Relaxed surfaces of ScSe (Fm-3m)

Miller indices refer to the conventional cell with roughly a = 5.4 Å. A slab's termination, or an adsorbate's site, needn't be the most stable one. Unless it was free, the lattice is the bulk crystal's, which may come from another functional.

A (100) slab (5 Sc and 5 Se atoms), relaxed in PBEsol:
10
Lattice="3.8147 0 0 0 3.8147 0 0 0 25.6895" pbc="T T F"
Se 1.907 1.907 7.174
Sc 0 0 7.647
Sc 1.907 1.907 9.955
Se 0 0 10.215
Sc 0 0 12.845
Se 1.907 1.907 12.845
Se 0 0 15.474
Sc 1.907 1.907 15.735
Sc 0 0 18.042
Se 1.907 1.907 18.515

A (100) slab with Se2 beyond the crystal's formula (10 Sc and 12 Se atoms), relaxed in PBEsol:
22
Lattice="3.8147 0 0 0 7.6294 0 0 0 28.3869" pbc="T T F"
Se 0 0.081 7.438
Se 0 3.742 7.452
Sc 1.907 1.913 7.606
Sc 0 3.873 10.019
Sc 0 7.566 10.001
Se 1.907 5.718 10.131
Se 1.907 1.906 10.238
Se 0 0 12.746
Se 0 3.813 12.777
Sc 1.907 5.723 12.91
Sc 1.907 1.904 12.978
Sc 0 0.003 15.408
Sc 0 3.814 15.477
Se 1.907 1.907 15.641
Se 1.907 5.724 15.61
Se 0 0.001 18.149
Se 0 3.818 18.256
Sc 1.907 1.97 18.386
Sc 1.907 5.664 18.368
Sc 0 7.624 20.78
Se 1.907 1.826 20.949
Se 1.907 5.795 20.935
